Relaxed structures: 4H SiC(0001)A on Imma Zn2SnO4(101) [spinel (111)]

8 cells of SiC(0001)A on 2 of Zn2SnO4(101), with [11-20] along [1-1-1]; the film is strained by +1.4% and −1.1% in the plane and +0.1% along its normal. The learned potential PET-MAD placed the film on the substrate, for up to three pairs of terminations. DFT then relaxed up to 6 Å on each side of the interface, with the rest of the substrate held and the rest of the film rigid, and the same atoms of each slab alone.

The interface (80 C, 80 O, 80 Si, 20 Sn and 40 Zn atoms), relaxed in r2SCAN+rVV10:
300
Lattice="-2.939 5.3651 0 -9.2958 -5.3651 0 0 0 64" pbc="T T F"
Zn -8.636 -0.339 7.536
Zn -5.716 1.658 8.348
Zn -8.955 -3.844 8.371
O -10.181 0.592 8.428
O -7.394 0.719 8.418
O -8.888 -1.935 8.453
O -5.74 3.475 8.54
O -4.175 0.649 8.557
O -1.223 0.619 8.594
O -2.545 3.327 8.628
O -5.854 -1.99 8.689
Zn -4.16 4.213 9.515
Sn -4.255 -1.083 9.629
Sn -2.668 1.545 9.633
Sn -10.418 -1.152 9.726
Sn -8.783 1.63 9.708
Zn -7.268 -1.124 9.875
O -8.858 -0.188 10.765
O -2.789 -0.178 10.836
O -4.04 2.52 10.848
O -10.462 -2.86 10.875
O -7.276 -2.903 10.892
O -11.836 -0.321 10.885
O -5.735 -0.325 10.904
O -7.302 2.487 10.862
Zn -8.883 -3.858 11.513
Zn -5.608 1.558 11.482
Zn -2.704 3.379 12.128
Zn -5.777 -1.985 12.166
Zn -8.966 -0.125 12.855
Zn -2.848 -0.125 12.855
O -8.915 -3.779 13.474
O -10.571 -1.108 13.463
O -7.317 -1.101 13.468
O -4.454 -1.108 13.463
O -5.736 1.586 13.474
O -8.874 1.756 13.463
O -2.757 1.756 13.463
O -4.139 4.264 13.468
Zn -10.49 -2.845 14.622
Sn -7.432 -2.845 14.622
Sn -11.96 -0.163 14.622
Sn -5.843 -0.163 14.622
Zn -7.312 2.52 14.622
Sn -4.253 2.52 14.622
O -8.928 -2.082 15.781
O -5.949 -1.912 15.77
O -10.485 0.775 15.776
O -7.231 0.782 15.781
O -4.368 0.775 15.776
O -1.114 0.782 15.781
O -5.75 3.283 15.781
O -2.77 3.453 15.77
Zn -8.837 -0.201 16.389
Zn -2.72 -0.201 16.389
Zn -9.027 -3.712 17.084
Zn -5.848 1.653 17.084
Zn -6.038 -1.859 17.778
Zn -2.86 3.506 17.778
O -10.508 -2.835 18.391
O -7.644 -2.842 18.386
O -8.927 -0.148 18.397
O -2.809 -0.148 18.397
O -12.065 0.022 18.386
O -5.947 0.022 18.386
O -7.329 2.53 18.391
O -4.466 2.523 18.386
Sn -9.033 -1.897 19.545
Zn -10.502 0.786 19.545
Sn -7.444 0.786 19.545
Zn -4.385 0.786 19.545
Sn -1.326 0.786 19.545
Sn -5.854 3.468 19.545
O -9.139 -3.646 20.693
O -10.421 -0.952 20.704
O -7.558 -0.959 20.699
O -4.304 -0.952 20.704
O -8.94 1.549 20.704
O -2.822 1.549 20.704
O -5.96 1.719 20.693
O -4.379 4.406 20.699
Zn -5.91 -1.935 21.312
Zn -2.731 3.43 21.312
Zn -9.039 -0.081 22.007
Zn -2.921 -0.081 22.007
Zn -9.229 -3.593 22.701
Zn -6.05 1.772 22.701
O -5.999 -1.882 23.32
O -9.137 -1.712 23.31
O -3.02 -1.712 23.31
O -10.52 0.796 23.314
O -7.656 0.789 23.31
O -4.402 0.796 23.314
O -1.538 0.789 23.31
O -2.821 3.483 23.32
Sn -10.634 -0.949 24.468
Zn -7.575 -0.949 24.468
Sn -4.516 -0.949 24.468
Sn -9.044 1.734 24.468
Sn -2.927 1.734 24.468
Zn -4.397 4.417 24.468
O -10.748 -2.693 25.623
O -7.494 -2.686 25.627
O -12.13 -0.185 25.627
O -6.013 -0.185 25.627
O -9.151 -0.015 25.616
O -3.033 -0.015 25.616
O -7.57 2.672 25.623
O -4.316 2.679 25.627
Zn -9.099 -3.664 26.211
Zn -5.945 1.702 26.195
Zn -6.122 -1.818 26.916
Zn -2.882 3.525 26.889
Zn -3.206 0.076 27.495
Zn -9.247 0.053 27.625
O -6.199 -3.412 28.21
O -10.872 -0.989 28.189
O -9.241 -3.592 28.258
O -7.603 -0.952 28.286
O -4.707 -0.938 28.315
O -6.06 1.785 28.261
O -3.005 1.917 28.273
O -1.588 -0.842 28.448
Sn -7.709 -2.711 29.414
Zn -10.683 -2.63 29.401
Sn -12.146 0.021 29.399
Sn -6.178 0.018 29.4
Zn -7.625 2.617 29.393
Sn -4.539 2.67 29.37
Zn -2.994 -0.035 30.087
O -10.646 0.886 30.34
O -4.604 0.916 30.374
O -9.175 -1.926 30.6
O -6.167 -1.764 30.584
O -1.387 0.896 30.643
O -7.489 0.962 30.612
O -5.983 3.476 30.648
O -2.998 3.579 30.579
Si -9.175 -1.83 32.304
Zn -10.598 0.853 32.344
Si -7.574 0.908 32.322
Si -6.103 -1.812 32.371
Si -1.417 0.906 32.4
Si -6.009 3.503 32.412
Si -2.916 3.543 32.37
Zn -4.516 0.87 32.466
C -10.695 -1.017 32.906
C -4.578 -1.01 32.917
C -7.638 -0.897 32.871
C -9.022 1.835 32.91
C -2.892 1.822 32.917
C -4.452 4.453 32.899
C -9.272 -3.538 32.968
C -6.13 1.806 32.983
Si -9.227 -3.575 34.817
Si -10.695 -0.918 34.783
Si -7.644 -0.899 34.795
Si -4.585 -0.921 34.797
Si -9.096 1.791 34.782
Si -6.067 1.781 34.826
Si -2.975 1.789 34.798
Si -4.458 4.461 34.822
C -7.682 -2.678 35.422
C -12.212 -0.005 35.422
C -9.162 0.002 35.408
C -6.102 -0.009 35.425
C -3.044 -0.002 35.416
C -4.508 2.678 35.426
C -10.746 -2.683 35.466
C -7.575 2.682 35.472
Si -10.739 -2.688 37.333
Si -7.676 -2.688 37.319
Si -12.206 -0.008 37.321
Si -9.15 -0.006 37.314
Si -6.091 -0.01 37.321
Si -3.034 -0.007 37.319
Si -7.563 2.676 37.335
Si -4.5 2.675 37.323
C -9.219 -3.59 37.956
C -10.688 -0.907 37.956
C -7.63 -0.907 37.956
C -4.571 -0.907 37.956
C -9.099 1.775 37.956
C -6.04 1.775 37.956
C -2.982 1.775 37.956
C -4.451 4.458 37.956
Si -9.21 -3.596 39.843
Si -10.68 -0.914 39.843
Si -7.621 -0.914 39.843
Si -4.562 -0.914 39.843
Si -9.091 1.769 39.843
Si -6.032 1.769 39.843
Si -2.973 1.769 39.843
Si -4.443 4.451 39.843
C -9.158 -1.815 40.465
C -6.1 -1.815 40.465
C -10.628 0.868 40.465
C -7.569 0.868 40.465
C -4.511 0.868 40.465
C -1.452 0.868 40.465
C -5.98 3.55 40.465
C -2.921 3.55 40.465
Si -9.166 -1.81 42.358
Si -6.107 -1.81 42.358
Si -10.636 0.873 42.358
Si -7.577 0.873 42.358
Si -4.518 0.873 42.358
Si -1.46 0.873 42.358
Si -5.988 3.556 42.358
Si -2.929 3.556 42.358
C -9.218 -3.591 42.989
C -10.687 -0.909 42.989
C -7.628 -0.909 42.989
C -4.57 -0.909 42.989
C -9.098 1.774 42.989
C -6.039 1.774 42.989
C -2.981 1.774 42.989
C -4.45 4.456 42.989
Si -9.226 -3.584 44.876
Si -10.696 -0.902 44.876
Si -7.637 -0.902 44.876
Si -4.578 -0.902 44.876
Si -9.106 1.781 44.876
Si -6.048 1.781 44.876
Si -2.989 1.781 44.876
Si -4.458 4.463 44.876
C -10.747 -2.684 45.499
C -7.689 -2.684 45.499
C -12.217 -0.001 45.499
C -9.158 -0.001 45.499
C -6.099 -0.001 45.499
C -3.041 -0.001 45.499
C -7.569 2.681 45.499
C -4.51 2.681 45.499
Si -10.74 -2.689 47.392
Si -7.681 -2.689 47.392
Si -12.209 -0.007 47.392
Si -9.15 -0.007 47.392
Si -6.092 -0.007 47.392
Si -3.033 -0.007 47.392
Si -7.561 2.676 47.392
Si -4.503 2.676 47.392
C -9.219 -3.59 48.023
C -10.688 -0.907 48.023
C -7.63 -0.907 48.023
C -4.571 -0.907 48.023
C -9.099 1.775 48.023
C -6.04 1.775 48.023
C -2.982 1.775 48.023
C -4.451 4.458 48.023
Si -9.21 -3.596 49.91
Si -10.68 -0.914 49.91
Si -7.621 -0.914 49.91
Si -4.562 -0.914 49.91
Si -9.091 1.769 49.91
Si -6.032 1.769 49.91
Si -2.973 1.769 49.91
Si -4.443 4.451 49.91
C -9.158 -1.815 50.533
C -6.1 -1.815 50.533
C -10.628 0.868 50.533
C -7.569 0.868 50.533
C -4.511 0.868 50.533
C -1.452 0.868 50.533
C -5.98 3.55 50.533
C -2.921 3.55 50.533
Si -9.175 -1.805 52.437
Si -6.094 -1.802 52.437
Si -10.634 0.86 52.435
Si -7.577 0.872 52.403
Si -4.517 0.86 52.435
Si -1.46 0.872 52.403
Si -5.997 3.56 52.437
Si -2.916 3.563 52.437
C -9.227 -3.601 53.001
C -7.628 -0.898 53.003
C -9.09 1.77 53.001
C -6.049 1.764 53.001
C -2.973 1.77 53.001
C -4.449 4.467 53.003
C -10.683 -0.909 53.172
C -4.565 -0.909 53.172
Si -9.148 -3.536 54.884
Si -6.265 -3.531 54.876
Si -7.643 -0.996 54.882
Si -5.97 1.829 54.884
Si -3.086 1.834 54.876
Si -4.465 4.369 54.882
Si -10.694 -0.904 55.227
Si -4.577 -0.904 55.227
C -7.703 -2.676 55.435
C -4.524 2.689 55.435
C -6.186 0.047 55.57
C -0.069 0.047 55.57
C -9.061 0.058 55.576
C -2.944 0.058 55.576
C -7.581 2.561 55.577
C -1.463 2.561 55.577
Si -7.609 0.888 56.498
Si -1.492 0.888 56.498

The strained slab of 4H SiC(0001)A alone (80 C and 80 Si atoms), relaxed in r2SCAN+rVV10:
160
Lattice="-2.939 5.3651 0 -9.2958 -5.3651 0 0 0 38.4" pbc="T T F"
Si -9.214 -1.842 7.272
Si -6.059 -1.842 7.282
Si -7.575 0.924 7.271
Si -1.458 0.924 7.271
Si -6.036 3.523 7.272
Si -2.88 3.523 7.283
C -9.217 -3.596 7.522
C -10.694 -0.924 7.528
C -4.577 -0.924 7.528
C -9.092 1.78 7.525
C -6.039 1.77 7.522
C -2.975 1.78 7.525
C -7.629 -0.913 7.554
C -4.45 4.452 7.554
Si -9.218 -3.595 9.412
Si -10.7 -0.885 9.408
Si -4.583 -0.885 9.408
Si -9.127 1.769 9.408
Si -6.04 1.771 9.411
Si -3.01 1.769 9.408
Si -7.641 -0.905 9.519
Si -4.463 4.461 9.519
C -10.75 -2.686 10.08
C -7.693 -2.689 10.066
C -12.219 -0.002 10.067
C -9.165 -0.001 10.066
C -6.101 -0.002 10.067
C -3.048 -0.001 10.066
C -7.572 2.679 10.08
C -4.514 2.676 10.067
Si -10.742 -2.691 11.951
Si -7.684 -2.696 11.97
Si -12.207 -0.006 11.97
Si -9.158 -0.005 11.97
Si -6.09 -0.006 11.97
Si -3.04 -0.005 11.97
Si -7.564 2.674 11.951
Si -4.505 2.669 11.97
C -9.223 -3.591 12.592
C -10.692 -0.909 12.592
C -7.633 -0.909 12.592
C -4.575 -0.909 12.592
C -9.103 1.774 12.592
C -6.044 1.774 12.592
C -2.986 1.774 12.592
C -4.455 4.457 12.592
Si -9.214 -3.598 14.479
Si -10.684 -0.915 14.479
Si -7.625 -0.915 14.479
Si -4.566 -0.915 14.479
Si -9.095 1.767 14.479
Si -6.036 1.767 14.479
Si -2.977 1.767 14.479
Si -4.447 4.45 14.479
C -9.162 -1.816 15.102
C -6.104 -1.816 15.102
C -10.632 0.867 15.102
C -7.573 0.867 15.102
C -4.514 0.867 15.102
C -1.456 0.867 15.102
C -5.984 3.549 15.102
C -2.925 3.549 15.102
Si -9.17 -1.811 16.995
Si -6.111 -1.811 16.995
Si -10.639 0.872 16.995
Si -7.581 0.872 16.995
Si -4.522 0.872 16.995
Si -1.463 0.872 16.995
Si -5.992 3.554 16.995
Si -2.933 3.554 16.995
C -9.222 -3.593 17.626
C -10.691 -0.91 17.626
C -7.632 -0.91 17.626
C -4.574 -0.91 17.626
C -9.102 1.772 17.626
C -6.043 1.772 17.626
C -2.985 1.772 17.626
C -4.454 4.455 17.626
Si -9.23 -3.586 19.512
Si -10.7 -0.903 19.512
Si -7.641 -0.903 19.512
Si -4.582 -0.903 19.512
Si -9.11 1.779 19.512
Si -6.052 1.779 19.512
Si -2.993 1.779 19.512
Si -4.462 4.462 19.512
C -10.751 -2.685 20.136
C -7.693 -2.685 20.136
C -12.221 -0.003 20.136
C -9.162 -0.003 20.136
C -6.103 -0.003 20.136
C -3.045 -0.003 20.136
C -7.573 2.68 20.136
C -4.514 2.68 20.136
Si -10.744 -2.69 22.029
Si -7.685 -2.69 22.029
Si -12.213 -0.008 22.029
Si -9.154 -0.008 22.029
Si -6.096 -0.008 22.029
Si -3.037 -0.008 22.029
Si -7.565 2.675 22.029
Si -4.506 2.675 22.029
C -9.223 -3.591 22.66
C -10.692 -0.909 22.66
C -7.633 -0.909 22.66
C -4.575 -0.909 22.66
C -9.103 1.774 22.66
C -6.044 1.774 22.66
C -2.986 1.774 22.66
C -4.455 4.457 22.66
Si -9.214 -3.598 24.547
Si -10.684 -0.915 24.547
Si -7.625 -0.915 24.547
Si -4.566 -0.915 24.547
Si -9.095 1.767 24.547
Si -6.036 1.767 24.547
Si -2.977 1.767 24.547
Si -4.447 4.45 24.547
C -9.162 -1.816 25.17
C -6.104 -1.816 25.17
C -10.632 0.867 25.17
C -7.573 0.867 25.17
C -4.514 0.867 25.17
C -1.456 0.867 25.17
C -5.984 3.549 25.17
C -2.925 3.549 25.17
Si -7.581 0.871 27.04
Si -1.464 0.871 27.04
Si -9.179 -1.807 27.074
Si -6.098 -1.803 27.073
Si -10.638 0.858 27.072
Si -4.521 0.858 27.072
Si -6 3.559 27.074
Si -2.92 3.562 27.073
C -9.231 -3.602 27.638
C -7.632 -0.9 27.64
C -9.094 1.768 27.638
C -6.053 1.763 27.638
C -2.977 1.768 27.638
C -4.453 4.465 27.64
C -10.687 -0.911 27.809
C -4.569 -0.911 27.809
Si -9.152 -3.538 29.521
Si -6.269 -3.533 29.513
Si -7.647 -0.998 29.519
Si -5.973 1.827 29.521
Si -3.09 1.832 29.513
Si -4.468 4.368 29.519
Si -10.698 -0.905 29.864
Si -4.58 -0.905 29.864
C -7.707 -2.677 30.072
C -4.528 2.688 30.072
C -6.19 0.046 30.207
C -0.073 0.046 30.207
C -9.065 0.057 30.213
C -2.947 0.057 30.213
C -7.585 2.56 30.214
C -1.467 2.56 30.214
Si -7.613 0.887 31.135
Si -1.495 0.887 31.135
